Relaxed structures: Pm-3m NiAl(110) on P4/mmm MnAl(001)

2 cells of NiAl(110) on 3 of MnAl(001), with [001] along [100]; the film is strained by +3.6% and −2.3% in the plane and +0.8% along its normal. The learned potential PET-MAD placed the film on the substrate, for up to three pairs of terminations. DFT then relaxed up to 6 Å on each side of the interface, with the rest of the substrate held and the rest of the film rigid, and the same atoms of each slab alone.

The interface (24 Al, 12 Mn and 12 Ni atoms), relaxed in r2SCAN+rVV10:
48
Lattice="2.7903 0 0 0 8.371 0 0 0 38.4" pbc="T T F"
Al 1.395 1.395 6.893
Al 1.395 4.186 6.893
Al 1.395 6.976 6.893
Mn 0 0 8.653
Mn 0 2.79 8.653
Mn 0 5.581 8.653
Al 1.395 1.395 10.413
Al 1.395 4.186 10.413
Al 1.395 6.976 10.413
Mn 0 0 12.174
Mn 0 2.79 12.174
Mn 0 5.581 12.174
Al 1.395 1.395 13.934
Al 1.395 4.186 13.934
Al 1.395 6.976 13.934
Mn 0 0.01 15.701
Mn 0 2.79 15.706
Mn 0 5.571 15.701
Al 1.395 6.976 17.436
Al 1.395 1.396 17.468
Al 1.395 4.184 17.467
Mn 0 5.598 19.203
Mn 0 8.352 19.204
Mn 0.001 2.791 19.259
Al 1.396 6.97 21.233
Ni 0.001 0.761 21.472
Al 1.396 2.783 21.505
Ni 0.001 4.806 21.469
Ni 0.001 6.967 23.325
Al 1.396 0.673 23.454
Ni 0.001 2.782 23.497
Al 1.396 4.889 23.453
Al 1.396 6.962 25.43
Ni 0.001 0.685 25.483
Al 1.396 2.776 25.499
Ni 0.001 4.867 25.483
Al 1.396 0.683 27.5
Ni 0.002 2.775 27.511
Al 1.396 4.868 27.5
Ni 0.002 6.961 27.511
Ni 0 0.683 29.493
Al 1.395 2.776 29.548
Ni 0 4.868 29.493
Al 1.395 6.961 29.548
Ni 0.001 2.778 31.491
Ni 0.001 6.964 31.491
Al 1.395 0.686 31.606
Al 1.395 4.872 31.606

The strained slab of Pm-3m NiAl(110) alone (12 Al and 12 Ni atoms), relaxed in r2SCAN+rVV10:
24
Lattice="2.7903 0 0 0 8.371 0 0 0 24" pbc="T T F"
Al 1.397 2.768 6.847
Al 1.397 6.954 6.847
Ni 0.002 0.676 7.023
Ni 0.002 4.861 7.023
Al 1.398 0.675 8.955
Ni 0.003 2.768 8.953
Al 1.398 4.861 8.955
Ni 0.003 6.953 8.953
Ni 0.003 0.676 10.974
Al 1.398 2.768 10.986
Ni 0.003 4.861 10.974
Al 1.398 6.954 10.986
Al 1.397 0.676 13.01
Ni 0.003 2.768 13.021
Al 1.397 4.862 13.01
Ni 0.003 6.954 13.021
Ni 0.002 0.676 15.003
Ni 0.002 4.861 15.003
Al 1.397 2.769 15.058
Al 1.397 6.955 15.058
Ni 0.002 2.771 17.001
Ni 0.002 6.957 17.001
Al 1.397 0.68 17.116
Al 1.397 4.865 17.116

The interface (24 Al, 12 Mn and 12 Ni atoms), relaxed in r2SCAN+rVV10:
48
Lattice="2.7903 0 0 0 8.371 0 0 0 38.4" pbc="T T F"
Mn 0 0 6.798
Mn 0 2.79 6.798
Mn 0 5.581 6.798
Al 1.395 1.395 8.558
Al 1.395 4.186 8.558
Al 1.395 6.976 8.558
Mn 0 0 10.318
Mn 0 2.79 10.318
Mn 0 5.581 10.318
Al 1.395 1.395 12.078
Al 1.395 4.186 12.078
Al 1.395 6.976 12.078
Mn 0 0 13.838
Mn 0 2.79 13.838
Mn 0 5.581 13.838
Al 1.395 1.412 15.601
Al 1.395 4.184 15.62
Al 1.395 6.954 15.599
Mn 0 8.364 17.281
Mn 0 2.796 17.404
Mn 0 5.57 17.397
Al 1.395 7.019 19.047
Al 1.395 1.34 19.055
Al 1.395 4.188 19.189
Ni 1.395 8.336 21.216
Al 2.79 2.113 21.342
Al 2.79 6.183 21.32
Ni 1.395 4.151 21.582
Al 2.79 8.334 23.297
Ni 1.395 2.06 23.387
Ni 1.395 6.247 23.377
Al 2.79 4.149 23.514
Al 2.79 2.014 25.435
Al 2.79 6.232 25.433
Ni 1.395 8.305 25.364
Ni 1.395 4.123 25.494
Ni 1.395 2.014 27.473
Al 2.789 4.107 27.462
Ni 1.395 6.2 27.473
Al 2.789 8.293 27.462
Al 2.789 2.015 29.509
Ni 1.393 4.107 29.455
Al 2.789 6.2 29.509
Ni 1.393 8.293 29.455
Ni 1.394 2.017 31.453
Ni 1.394 6.202 31.453
Al 2.789 4.111 31.568
Al 2.789 8.296 31.568
